Relaxed structures from a DFT study of Mo(OH)Cl4 adsorbed on Si-terminated tetragonal MoSi2(112)

They can include metastable forms and reference structures, such as a clean host or a free molecule. Learned potentials proposed many of the starting structures, and made any amorphous part.

A slab (Cl4HMo25OSi60), relaxed in rev-vdW-DF2 with the first 48 atoms held:
91
Lattice="12.8556 0 0 -3.222 9.6417 0 0 0 25" pbc="T T F"
Si 3.178 3.18 6
Si 9.606 3.18 6
Si -0.039 6.394 6
Si 6.389 6.394 6
Si 3.172 9.608 6
Si 9.6 9.608 6
Si 5.609 2.397 6.673
Si 12.036 2.397 6.673
Si 2.392 5.611 6.673
Si 8.82 5.611 6.673
Si -0.825 8.825 6.673
Si 5.603 8.825 6.673
Mo 1.581 1.583 7.321
Mo 8.009 1.583 7.321
Mo 4.793 4.797 7.321
Mo 11.22 4.797 7.321
Mo 1.576 8.011 7.321
Mo 8.004 8.011 7.321
Si 3.982 0.769 7.968
Si 10.41 0.769 7.968
Si 0.765 3.983 7.968
Si 7.193 3.983 7.968
Si 3.977 7.197 7.968
Si 10.404 7.197 7.968
Si 3.196 3.199 8.641
Si 9.624 3.199 8.641
Si -0.02 6.413 8.641
Si 6.407 6.413 8.641
Si 3.191 9.627 8.641
Si 9.619 9.627 8.641
Mo 5.597 2.385 9.289
Mo 12.024 2.385 9.289
Mo 2.38 5.599 9.289
Mo 8.808 5.599 9.289
Mo -0.836 8.813 9.289
Mo 5.591 8.813 9.289
Si 1.57 1.571 9.937
Si 7.997 1.571 9.937
Si 4.781 4.785 9.937
Si 11.209 4.785 9.937
Si 1.564 7.999 9.937
Si 7.992 7.999 9.937
Si 4 0.787 10.609
Si 10.428 0.787 10.609
Si 0.784 4.001 10.609
Si 7.212 4.001 10.609
Si 3.995 7.215 10.609
Si 10.423 7.215 10.609
Mo 3.176 9.612 11.23
Mo 3.188 3.204 11.29
Mo 9.619 3.195 11.267
Mo -0.025 6.404 11.27
Mo 6.405 6.406 11.268
Mo 9.619 9.618 11.28
Si 5.617 2.395 11.842
Si 12.045 2.386 11.848
Si 2.369 5.633 11.839
Si 8.815 5.604 11.845
Si -0.801 8.803 11.832
Si 5.595 8.842 11.836
Si 1.59 1.604 12.71
Si 8.016 1.586 12.744
Si 4.798 4.805 12.704
Si 11.2 4.786 12.704
Si 1.566 8.001 12.711
Si 8.001 8.005 12.701
Mo 4.031 0.763 13.146
Mo 3.98 7.237 13.132
Mo 10.44 0.797 13.184
Mo 0.804 4.021 13.188
Mo 7.213 4.021 13.189
Mo -2.413 7.223 13.165
Si 3.227 9.634 13.78
Si 3.231 3.135 13.9
Si 9.568 3.193 13.887
Si -0.071 6.376 13.857
Si 6.353 6.396 13.877
Si 9.555 9.632 13.877
Si 11.963 2.582 14.309
Si 8.817 5.724 14.308
Si -0.981 9.07 14.336
Si 5.707 2.339 14.413
Si 2.618 5.5 14.361
Si 5.694 8.776 14.395
Mo 2.075 8.378 15.579
O 2.422 6.171 15.934
Cl 5.467 1.322 16.421
Cl 4.718 8.6 16.382
Cl -0.419 8.684 16.394
H 1.829 5.797 16.618
Cl 2.108 8.181 17.957

A slab (Cl4HMo25OSi60, net moment 2.2 μB), relaxed in rev-vdW-DF2 with the first 48 atoms held:
91
Lattice="12.8556 0 0 -3.222 9.6417 0 0 0 25" pbc="T T F"
Si 3.178 3.18 6
Si 9.606 3.18 6
Si -0.039 6.394 6
Si 6.389 6.394 6
Si 3.172 9.608 6
Si 9.6 9.608 6
Si 5.609 2.397 6.673
Si 12.036 2.397 6.673
Si 2.392 5.611 6.673
Si 8.82 5.611 6.673
Si -0.825 8.825 6.673
Si 5.603 8.825 6.673
Mo 1.581 1.583 7.321
Mo 8.009 1.583 7.321
Mo 4.793 4.797 7.321
Mo 11.22 4.797 7.321
Mo 1.576 8.011 7.321
Mo 8.004 8.011 7.321
Si 3.982 0.769 7.968
Si 10.41 0.769 7.968
Si 0.765 3.983 7.968
Si 7.193 3.983 7.968
Si 3.977 7.197 7.968
Si 10.404 7.197 7.968
Si 3.196 3.199 8.641
Si 9.624 3.199 8.641
Si -0.02 6.413 8.641
Si 6.407 6.413 8.641
Si 3.191 9.627 8.641
Si 9.619 9.627 8.641
Mo 5.597 2.385 9.289
Mo 12.024 2.385 9.289
Mo 2.38 5.599 9.289
Mo 8.808 5.599 9.289
Mo -0.836 8.813 9.289
Mo 5.591 8.813 9.289
Si 1.57 1.571 9.937
Si 7.997 1.571 9.937
Si 4.781 4.785 9.937
Si 11.209 4.785 9.937
Si 1.564 7.999 9.937
Si 7.992 7.999 9.937
Si 4 0.787 10.609
Si 10.428 0.787 10.609
Si 0.784 4.001 10.609
Si 7.212 4.001 10.609
Si 3.995 7.215 10.609
Si 10.423 7.215 10.609
Mo 9.605 3.197 11.249
Mo 3.175 9.618 11.246
Mo 3.193 3.197 11.271
Mo -0.026 6.412 11.265
Mo 6.397 6.412 11.269
Mo 9.623 9.62 11.256
Si 5.613 2.397 11.838
Si 12.048 2.407 11.841
Si -0.821 8.824 11.846
Si 2.406 5.615 11.851
Si 8.835 5.61 11.858
Si 5.617 8.813 11.857
Si 1.56 1.598 12.72
Si 7.969 1.583 12.665
Si 4.79 4.815 12.733
Si 1.549 8.023 12.707
Si 7.988 8.031 12.732
Si 11.18 4.786 12.796
Mo 10.46 0.818 13.106
Mo 7.223 4.014 13.147
Mo 4.014 0.82 13.181
Mo 0.794 4.024 13.172
Mo 10.426 7.229 13.171
Mo 4.012 7.253 13.194
Si 6.303 0.002 13.823
Si 9.532 3.133 13.841
Si 12.751 0.008 13.872
Si 3.119 3.22 13.865
Si -0.104 6.433 13.872
Si 6.327 6.427 13.881
Si 2.273 5.846 14.305
Si -0.952 9.051 14.293
Si 5.47 2.737 14.382
Si 11.871 2.663 14.383
Si 8.633 5.876 14.412
Si 5.383 9.382 14.401
Mo 8.427 3.217 16.125
O 8.585 5.373 16.089
Cl 8.378 0.714 16.49
Cl 5.871 2.977 16.528
Cl 10.928 3.075 16.53
H 9.158 5.764 16.778
Cl 8.424 3.472 18.474

A slab (Cl4HMo25OSi60, net moment 1.1 μB), relaxed in rev-vdW-DF2 with the first 48 atoms held:
91
Lattice="12.8556 0 0 -3.222 9.6417 0 0 0 25" pbc="T T F"
Si 3.178 3.18 6
Si 9.606 3.18 6
Si -0.039 6.394 6
Si 6.389 6.394 6
Si 3.172 9.608 6
Si 9.6 9.608 6
Si 5.609 2.397 6.673
Si 12.036 2.397 6.673
Si 2.392 5.611 6.673
Si 8.82 5.611 6.673
Si -0.825 8.825 6.673
Si 5.603 8.825 6.673
Mo 1.581 1.583 7.321
Mo 8.009 1.583 7.321
Mo 4.793 4.797 7.321
Mo 11.22 4.797 7.321
Mo 1.576 8.011 7.321
Mo 8.004 8.011 7.321
Si 3.982 0.769 7.968
Si 10.41 0.769 7.968
Si 0.765 3.983 7.968
Si 7.193 3.983 7.968
Si 3.977 7.197 7.968
Si 10.404 7.197 7.968
Si 3.196 3.199 8.641
Si 9.624 3.199 8.641
Si -0.02 6.413 8.641
Si 6.407 6.413 8.641
Si 3.191 9.627 8.641
Si 9.619 9.627 8.641
Mo 5.597 2.385 9.289
Mo 12.024 2.385 9.289
Mo 2.38 5.599 9.289
Mo 8.808 5.599 9.289
Mo -0.836 8.813 9.289
Mo 5.591 8.813 9.289
Si 1.57 1.571 9.937
Si 7.997 1.571 9.937
Si 4.781 4.785 9.937
Si 11.209 4.785 9.937
Si 1.564 7.999 9.937
Si 7.992 7.999 9.937
Si 4 0.787 10.609
Si 10.428 0.787 10.609
Si 0.784 4.001 10.609
Si 7.212 4.001 10.609
Si 3.995 7.215 10.609
Si 10.423 7.215 10.609
Mo 6.41 6.401 11.25
Mo 3.183 3.209 11.272
Mo 9.614 3.186 11.265
Mo -0.021 6.405 11.267
Mo 3.198 9.617 11.281
Mo 9.611 9.618 11.261
Si 5.614 2.409 11.84
Si 2.397 5.609 11.843
Si 12.04 2.407 11.85
Si 8.833 5.629 11.851
Si -0.849 8.836 11.925
Si 5.631 8.811 11.873
Si 1.614 7.943 12.576
Si 1.592 1.556 12.738
Si 8.034 1.594 12.704
Si 4.808 4.801 12.712
Si 11.212 4.764 12.731
Si 7.998 8.008 12.751
Mo 4.042 0.841 13.123
Mo 4.034 7.21 13.139
Mo 10.438 0.793 13.167
Mo 0.805 4.037 13.195
Mo 7.223 4.007 13.17
Mo 10.424 7.201 13.169
Si 6.418 6.382 13.843
Si 3.105 9.536 13.826
Si 3.219 3.128 13.874
Si 9.635 3.136 13.873
Si -0.054 6.34 13.854
Si 9.633 9.517 13.9
Si -0.597 2.27 14.296
Si 8.947 5.556 14.316
Si 5.773 2.335 14.388
Si 2.756 5.452 14.384
Si 5.688 8.795 14.464
Si 0.338 8.574 14.607
O 1.329 8.467 16.032
Mo 3.523 8.583 16.037
Cl 6.449 1.416 16.465
Cl 3.123 5.968 16.483
Cl 5.903 8.466 16.699
H 1.053 8.223 16.943
Cl 3.018 8.492 18.381

A slab (Cl4HMo25OSi60, net moment 2.2 μB), relaxed in rev-vdW-DF2 with the first 48 atoms held:
91
Lattice="12.8556 0 0 -3.222 9.6417 0 0 0 25" pbc="T T F"
Si 3.178 3.18 6
Si 9.606 3.18 6
Si -0.039 6.394 6
Si 6.389 6.394 6
Si 3.172 9.608 6
Si 9.6 9.608 6
Si 5.609 2.397 6.673
Si 12.036 2.397 6.673
Si 2.392 5.611 6.673
Si 8.82 5.611 6.673
Si -0.825 8.825 6.673
Si 5.603 8.825 6.673
Mo 1.581 1.583 7.321
Mo 8.009 1.583 7.321
Mo 4.793 4.797 7.321
Mo 11.22 4.797 7.321
Mo 1.576 8.011 7.321
Mo 8.004 8.011 7.321
Si 3.982 0.769 7.968
Si 10.41 0.769 7.968
Si 0.765 3.983 7.968
Si 7.193 3.983 7.968
Si 3.977 7.197 7.968
Si 10.404 7.197 7.968
Si 3.196 3.199 8.641
Si 9.624 3.199 8.641
Si -0.02 6.413 8.641
Si 6.407 6.413 8.641
Si 3.191 9.627 8.641
Si 9.619 9.627 8.641
Mo 5.597 2.385 9.289
Mo 12.024 2.385 9.289
Mo 2.38 5.599 9.289
Mo 8.808 5.599 9.289
Mo -0.836 8.813 9.289
Mo 5.591 8.813 9.289
Si 1.57 1.571 9.937
Si 7.997 1.571 9.937
Si 4.781 4.785 9.937
Si 11.209 4.785 9.937
Si 1.564 7.999 9.937
Si 7.992 7.999 9.937
Si 4 0.787 10.609
Si 10.428 0.787 10.609
Si 0.784 4.001 10.609
Si 7.212 4.001 10.609
Si 3.995 7.215 10.609
Si 10.423 7.215 10.609
Mo -0.03 6.398 11.247
Mo 3.191 9.607 11.25
Mo 3.187 3.207 11.264
Mo 9.622 3.192 11.263
Mo 6.412 6.409 11.265
Mo 9.614 9.614 11.264
Si 5.623 2.407 11.842
Si 12.042 2.399 11.848
Si 2.389 5.617 11.84
Si 8.826 5.621 11.851
Si -0.84 8.84 11.86
Si 5.6 8.839 11.857
Si 1.601 1.558 12.746
Si 4.807 4.794 12.716
Si 11.23 4.769 12.709
Si 1.58 7.971 12.659
Si 8.025 8.001 12.719
Si 8 1.542 12.793
Mo 4.037 0.821 13.107
Mo 10.443 0.789 13.168
Mo 0.814 4.017 13.181
Mo 7.232 4.01 13.17
Mo -2.396 7.228 13.192
Mo 4.014 7.224 13.151
Si -0.006 6.298 13.825
Si 3.126 9.532 13.842
Si 3.231 3.113 13.866
Si 9.644 3.117 13.869
Si 6.411 6.332 13.864
Si 9.641 9.542 13.886
Si -0.589 2.269 14.296
Si 9.032 5.498 14.303
Si 5.883 2.229 14.387
Si 2.748 5.449 14.38
Si -0.237 8.594 14.404
Si 5.867 8.648 14.408
Mo 3.225 8.424 16.123
O 5.384 8.588 16.091
Cl 6.304 1.285 16.529
Cl 2.991 5.869 16.524
Cl 0.726 8.372 16.494
H 5.762 9.178 16.772
Cl 3.482 8.419 18.472
